Relaxed structures: Pmc21 ScAlN2(010) [wurtzite (10-10)] on C2/c BiVO4(010)

3 cells of ScAlN2(010) on 2 of BiVO4(010), with [001] along [001]; the film is strained by +3.6% and +2.7% in the plane and −3.1% along its normal. The learned potential PET-MAD placed the film on the substrate, for up to three pairs of terminations. DFT then relaxed up to 6 Å on each side of the interface, with the rest of the substrate held and the rest of the film rigid, and the same atoms of each slab alone.

The interface (24 Al, 16 Bi, 48 N, 64 O, 24 Sc and 16 V atoms), relaxed in r2SCAN+rVV10:
192
Lattice="5.1104 0 0 0.0033 10.2354 0 0 0 57.6" pbc="T T F"
O 2.017 1.145 6.552
O 0.517 3.979 6.557
O 2.018 6.263 6.552
O 0.519 9.097 6.557
V 1.276 0.001 7.494
Bi 3.841 2.563 7.528
V 1.277 5.119 7.494
Bi 3.843 7.68 7.528
O 5.075 0.831 8.4
O 2.606 4.291 8.38
O 5.077 5.949 8.4
O 2.608 9.409 8.38
O 2.585 1.801 9.339
O 5.09 3.321 9.332
O 2.587 6.919 9.339
O 5.092 8.439 9.332
Bi 3.835 -0.001 10.237
V 1.279 2.558 10.235
Bi 3.837 5.117 10.237
V 1.281 7.675 10.235
O 0.594 1.327 11.181
O 1.96 3.794 11.175
O 0.595 6.445 11.181
O 1.961 8.912 11.175
O 3.12 1.288 12.283
O 4.547 3.829 12.283
O 3.122 6.406 12.283
O 4.548 8.947 12.283
Bi 1.278 0 13.2
V 3.834 2.559 13.205
Bi 1.279 5.118 13.2
V 3.835 7.677 13.205
O 0 1.835 14.121
O 2.557 3.282 14.121
O 0.002 6.953 14.121
O 2.558 8.4 14.121
O 2.556 0.724 15.159
O 0.001 4.394 15.159
O 2.557 5.841 15.159
O 0.003 9.512 15.159
V 3.833 0 16.075
Bi 1.278 2.559 16.08
V 3.834 5.118 16.075
Bi 1.28 7.677 16.08
O 4.546 1.271 16.997
O 3.121 3.847 16.997
O 4.548 6.388 16.997
O 3.123 8.965 16.997
O 1.991 1.271 18.065
O 0.566 3.847 18.065
O 1.992 6.388 18.065
O 0.568 8.965 18.065
V 1.278 0 18.987
Bi 3.834 2.559 18.982
V 1.279 5.118 18.987
Bi 3.835 7.677 18.982
O 0.001 0.724 19.903
O 2.556 4.394 19.903
O 0.002 5.841 19.903
O 2.558 9.512 19.903
O 2.555 1.835 20.941
O 0.001 3.282 20.941
O 2.557 6.953 20.941
O 0.003 8.4 20.941
Bi 3.833 0 21.862
V 1.278 2.559 21.857
Bi 3.834 5.118 21.862
V 1.28 7.676 21.857
O 0.565 1.288 22.779
O 1.992 3.83 22.779
O 0.567 6.406 22.779
O 1.993 8.947 22.779
O 3.089 1.279 23.826
O 4.587 3.778 23.831
O 3.108 6.358 23.845
O 4.554 8.863 23.89
Bi 1.31 5.037 24.725
Bi 1.297 0.071 24.771
V 3.828 2.544 24.771
V 3.793 7.639 24.788
O 5.032 1.81 25.74
O 2.628 3.369 25.672
O 2.541 8.419 25.669
O 4.975 6.882 25.84
O 2.6 0.727 26.553
O 2.507 5.944 26.593
O 0.178 4.458 26.899
O 0.169 9.593 26.86
V 3.882 5.379 27.413
V 3.883 0.228 27.492
Bi 1.223 7.789 27.683
Bi 1.205 2.903 28.229
O 4.231 1.563 28.547
O 3.168 4.223 28.478
O 4.368 6.666 28.451
O 3.273 9.31 28.627
N 0.942 3.929 30.238
Sc 3.528 7.572 30.219
Sc 3.439 0.606 30.338
N 1.386 7.529 30.252
Sc 3.815 4.034 30.424
N 1.38 0.683 30.479
Al 0.848 5.86 31.119
Al 0.883 9.214 31.203
Al 0.798 2.241 31.323
N 4.063 5.847 31.313
N 4.014 2.293 31.434
N 4.101 9.155 31.378
N 1.502 5.76 32.884
N 1.507 9.145 32.998
N 1.47 2.365 33.062
Al 3.385 5.79 33.065
Al 3.393 9.153 33.107
Al 3.354 2.334 33.155
Sc 0.892 0.618 34.014
N 3.837 0.623 33.995
Sc 0.892 4.089 33.993
N 3.836 4.081 33.96
Sc 0.906 7.448 33.98
N 3.85 7.452 33.978
N 1.276 0.638 36.086
Sc 3.451 0.636 36.053
N 1.277 4.05 36.086
Sc 3.452 4.048 36.053
N 1.278 7.462 36.086
Sc 3.453 7.46 36.053
Al 0.826 2.339 36.957
Al 0.827 5.751 36.957
Al 0.828 9.162 36.957
N 4.051 2.341 37.069
N 4.052 5.753 37.069
N 4.053 9.164 37.069
N 1.496 2.342 38.709
N 1.497 5.754 38.709
N 1.498 9.165 38.709
Al 3.383 2.338 38.822
Al 3.384 5.75 38.822
Al 3.385 9.162 38.822
Sc 0.898 0.636 39.726
N 3.83 0.639 39.694
Sc 0.899 4.048 39.726
N 3.831 4.051 39.694
Sc 0.9 7.46 39.726
N 3.832 7.463 39.694
N 1.276 0.638 41.821
Sc 3.451 0.636 41.788
N 1.277 4.05 41.821
Sc 3.452 4.048 41.788
N 1.278 7.462 41.821
Sc 3.453 7.46 41.788
Al 0.826 2.339 42.692
Al 0.827 5.751 42.692
Al 0.828 9.162 42.692
N 4.051 2.341 42.803
N 4.052 5.753 42.803
N 4.053 9.164 42.803
N 1.496 2.342 44.444
N 1.497 5.754 44.444
N 1.498 9.165 44.444
Al 3.383 2.338 44.557
Al 3.384 5.75 44.557
Al 3.385 9.162 44.557
N 3.83 0.639 45.429
N 3.831 4.051 45.429
N 3.832 7.463 45.429
Sc 0.898 0.636 45.46
Sc 0.899 4.048 45.46
Sc 0.9 7.46 45.46
Sc 3.455 0.64 47.518
Sc 3.456 4.052 47.518
Sc 3.457 7.463 47.518
N 1.282 0.638 47.553
N 1.283 4.05 47.553
N 1.284 7.462 47.553
Al 0.826 2.345 48.388
Al 0.827 5.757 48.388
Al 0.828 9.169 48.388
N 4.061 2.345 48.497
N 4.062 5.757 48.497
N 4.063 9.169 48.497
N 1.508 2.345 50.165
N 1.509 5.756 50.165
N 1.51 9.168 50.165
Al 3.435 2.344 50.297
Al 3.436 5.756 50.297
Al 3.437 9.167 50.297
N 3.93 0.637 51.05
N 3.931 4.049 51.05
N 3.933 7.46 51.05
Sc 0.838 0.639 51.055
Sc 0.839 4.051 51.055
Sc 0.841 7.463 51.055

The strained slab of Pmc21 ScAlN2(010) [wurtzite (10-10)] alone (24 Al, 48 N and 24 Sc atoms), relaxed in r2SCAN+rVV10:
96
Lattice="5.1104 0 0 0.0033 10.2354 0 0 0 33.6" pbc="T T F"
N 1.374 0.619 6.507
Sc 3.394 0.618 6.465
N 1.375 4.03 6.507
Sc 3.395 4.03 6.465
N 1.376 7.442 6.508
Sc 3.396 7.442 6.465
Al 0.864 2.324 7.26
Al 0.866 5.736 7.259
Al 0.867 9.148 7.259
N 4.043 2.324 7.376
N 4.044 5.736 7.377
N 4.045 9.148 7.376
N 1.484 2.324 9.061
N 1.485 5.736 9.061
N 1.486 9.148 9.061
Al 3.363 2.324 9.159
Al 3.364 5.736 9.159
Al 3.365 9.148 9.159
Sc 0.89 0.618 10.041
N 3.83 0.618 10.005
Sc 0.891 4.03 10.041
N 3.831 4.03 10.005
Sc 0.892 7.442 10.041
N 3.832 7.442 10.005
N 1.269 0.618 12.129
Sc 3.444 0.616 12.096
N 1.27 4.03 12.129
Sc 3.445 4.028 12.096
N 1.271 7.442 12.129
Sc 3.446 7.44 12.096
Al 0.819 2.319 13
Al 0.82 5.731 13
Al 0.821 9.143 13
N 4.044 2.321 13.112
N 4.045 5.733 13.112
N 4.046 9.144 13.112
N 1.489 2.322 14.752
N 1.49 5.734 14.752
N 1.491 9.146 14.752
Al 3.375 2.318 14.865
Al 3.376 5.73 14.865
Al 3.377 9.142 14.865
N 3.823 0.62 15.737
N 3.824 4.031 15.737
N 3.825 7.443 15.737
Sc 0.89 0.616 15.769
Sc 0.892 4.028 15.769
Sc 0.893 7.44 15.769
Sc 3.444 0.616 17.831
Sc 3.445 4.028 17.831
Sc 3.446 7.44 17.831
N 1.269 0.618 17.863
N 1.27 4.03 17.863
N 1.271 7.442 17.863
Al 0.819 2.319 18.735
Al 0.82 5.731 18.735
Al 0.821 9.143 18.735
N 4.044 2.321 18.846
N 4.045 5.733 18.846
N 4.046 9.144 18.846
N 1.489 2.322 20.487
N 1.49 5.734 20.487
N 1.491 9.146 20.487
Al 3.375 2.318 20.6
Al 3.376 5.73 20.6
Al 3.377 9.142 20.6
Sc 0.89 0.616 21.503
N 3.823 0.62 21.472
Sc 0.892 4.028 21.503
N 3.824 4.031 21.472
Sc 0.893 7.44 21.503
N 3.825 7.443 21.472
N 1.274 0.619 23.596
Sc 3.447 0.62 23.561
N 1.276 4.03 23.596
Sc 3.449 4.032 23.561
N 1.277 7.442 23.596
Sc 3.45 7.444 23.561
Al 0.819 2.325 24.431
Al 0.82 5.737 24.431
Al 0.821 9.149 24.431
N 4.054 2.326 24.54
N 4.055 5.737 24.54
N 4.056 9.149 24.54
N 1.501 2.325 26.208
N 1.502 5.737 26.208
N 1.503 9.148 26.208
Al 3.427 2.324 26.34
Al 3.429 5.736 26.34
Al 3.43 9.148 26.34
Sc 0.831 0.62 27.099
N 3.923 0.617 27.093
Sc 0.832 4.031 27.099
N 3.924 4.029 27.093
Sc 0.833 7.443 27.099
N 3.925 7.441 27.093

The interface (24 Al, 16 Bi, 48 N, 64 O, 24 Sc and 16 V atoms), relaxed in r2SCAN+rVV10:
192
Lattice="5.1104 0 0 0.0033 10.2354 0 0 0 57.6" pbc="T T F"
O 2.406 1.825 6.551
O 0.123 3.327 6.58
O 2.408 6.943 6.551
O 0.125 8.445 6.58
V 1.275 2.559 7.507
Bi 3.843 5.098 7.538
V 1.276 7.677 7.507
Bi 3.845 10.215 7.538
O 0.452 1.229 8.393
O 2.111 3.873 8.404
O 0.453 6.346 8.393
O 2.112 8.99 8.404
O 3.075 1.259 9.349
O 4.592 3.86 9.35
O 3.077 6.377 9.349
O 4.594 8.977 9.35
V 3.83 2.558 10.249
V 3.832 7.675 10.249
Bi 1.28 0.001 10.253
Bi 1.282 5.119 10.253
O 5.068 1.871 11.189
O 2.597 3.245 11.194
O 5.07 6.989 11.189
O 2.599 8.363 11.194
O 2.556 0.724 12.281
O 0.001 4.394 12.281
O 2.557 5.841 12.281
O 0.003 9.512 12.281
V 3.833 0 13.197
Bi 1.278 2.559 13.202
V 3.834 5.118 13.197
Bi 1.28 7.677 13.202
O 4.546 1.271 14.118
O 3.121 3.847 14.118
O 4.548 6.388 14.118
O 3.123 8.965 14.118
O 1.991 1.271 15.186
O 0.566 3.847 15.186
O 1.992 6.388 15.186
O 0.568 8.965 15.186
V 1.278 0 16.108
Bi 3.834 2.559 16.103
V 1.279 5.118 16.108
Bi 3.835 7.677 16.103
O 0.001 0.724 17.024
O 2.556 4.394 17.024
O 0.002 5.841 17.024
O 2.558 9.512 17.024
O 2.555 1.835 18.063
O 0.001 3.282 18.063
O 2.557 6.953 18.063
O 0.003 8.4 18.063
Bi 3.833 0 18.984
V 1.278 2.559 18.979
Bi 3.834 5.118 18.984
V 1.28 7.676 18.979
O 0.565 1.288 19.901
O 1.992 3.83 19.901
O 0.567 6.406 19.901
O 1.993 8.947 19.901
O 3.12 1.288 20.968
O 4.547 3.829 20.968
O 3.122 6.406 20.968
O 4.548 8.947 20.968
Bi 1.278 0 21.885
V 3.834 2.559 21.89
Bi 1.279 5.118 21.885
V 3.835 7.677 21.89
O 0 1.835 22.806
O 2.557 3.282 22.806
O 0.002 6.953 22.806
O 2.558 8.4 22.806
O 5.02 4.365 23.827
O 2.584 5.824 23.841
O 4.988 9.466 23.825
O 2.574 0.69 23.946
Bi 1.225 7.708 24.685
Bi 1.248 2.658 24.755
V 3.824 5.149 24.836
V 3.856 0.033 24.886
O 4.621 1.366 25.606
O 4.569 6.562 25.574
O 2.947 4.017 25.783
O 2.926 9.153 25.952
O 0.304 4.203 26.394
O 0.324 9.188 26.355
O 2.266 6.377 26.823
O 2.296 1.263 26.966
V 1.308 5.029 27.436
V 1.373 10.055 27.368
Bi 3.78 7.701 27.679
Bi 3.688 2.373 28.28
O 0.311 0.617 28.464
O 1.833 3.774 28.532
O 1.951 8.822 28.461
O 0.395 5.958 28.575
Sc 0.898 7.858 30.175
N 3.566 1.26 30.293
Sc 0.784 4.559 30.31
N 3.873 7.885 30.262
Sc 0.802 1.088 30.437
N 3.845 4.464 30.522
Al 3.283 9.575 31.093
Al 3.355 6.196 31.185
Al 3.225 2.891 31.329
N 1.449 6.26 31.325
N 1.394 9.573 31.283
N 1.333 2.824 31.374
N 3.953 9.647 32.861
N 3.964 6.261 32.982
Al 0.726 9.605 33.049
Al 0.692 2.828 33.12
N 3.916 2.796 33.064
Al 0.738 6.25 33.067
N 1.17 1.081 33.933
N 1.194 7.947 33.947
Sc 3.338 1.074 33.977
N 1.181 4.54 33.952
Sc 3.349 4.551 33.988
Sc 3.362 7.957 33.953
Sc 0.796 1.114 36.028
Sc 0.797 4.526 36.028
Sc 0.798 7.937 36.028
N 3.731 1.116 36.06
N 3.732 4.528 36.06
N 3.733 7.939 36.06
Al 3.281 2.817 36.931
Al 3.283 6.229 36.931
Al 3.284 9.64 36.931
N 1.396 2.819 37.043
N 1.397 6.23 37.043
N 1.398 9.642 37.043
N 3.951 2.82 38.684
N 3.953 6.231 38.684
N 3.954 9.643 38.684
Al 0.728 2.816 38.796
Al 0.729 6.228 38.796
Al 0.73 9.64 38.796
N 1.175 1.117 39.668
Sc 3.353 1.114 39.7
N 1.176 4.529 39.668
Sc 3.354 4.526 39.7
N 1.177 7.941 39.668
Sc 3.355 7.937 39.7
Sc 0.796 1.114 41.762
N 3.731 1.116 41.795
Sc 0.797 4.526 41.762
N 3.732 4.528 41.795
Sc 0.798 7.937 41.762
N 3.733 7.939 41.795
Al 3.281 2.817 42.666
Al 3.283 6.229 42.666
Al 3.284 9.64 42.666
N 1.396 2.819 42.778
N 1.397 6.23 42.778
N 1.398 9.642 42.778
N 3.951 2.82 44.418
N 3.953 6.231 44.418
N 3.954 9.643 44.418
Al 0.728 2.816 44.531
Al 0.729 6.228 44.531
Al 0.73 9.64 44.531
N 1.175 1.117 45.403
Sc 3.353 1.114 45.435
N 1.176 4.529 45.403
Sc 3.354 4.526 45.435
N 1.177 7.941 45.403
Sc 3.355 7.937 45.435
Sc 0.8 1.118 47.492
N 3.737 1.116 47.528
Sc 0.801 4.529 47.492
N 3.738 4.528 47.528
Sc 0.802 7.941 47.492
N 3.739 7.94 47.528
Al 3.281 2.823 48.362
Al 3.282 6.235 48.362
Al 3.284 9.647 48.362
N 1.406 2.823 48.471
N 1.407 6.235 48.471
N 1.408 9.647 48.471
N 3.964 2.823 50.139
N 3.965 6.234 50.139
N 3.966 9.646 50.139
Al 0.78 2.822 50.272
Al 0.781 6.234 50.272
Al 0.782 9.645 50.272
N 1.275 1.115 51.024
Sc 3.294 1.117 51.03
N 1.276 4.527 51.024
Sc 3.295 4.529 51.03
N 1.278 7.938 51.024
Sc 3.296 7.941 51.03
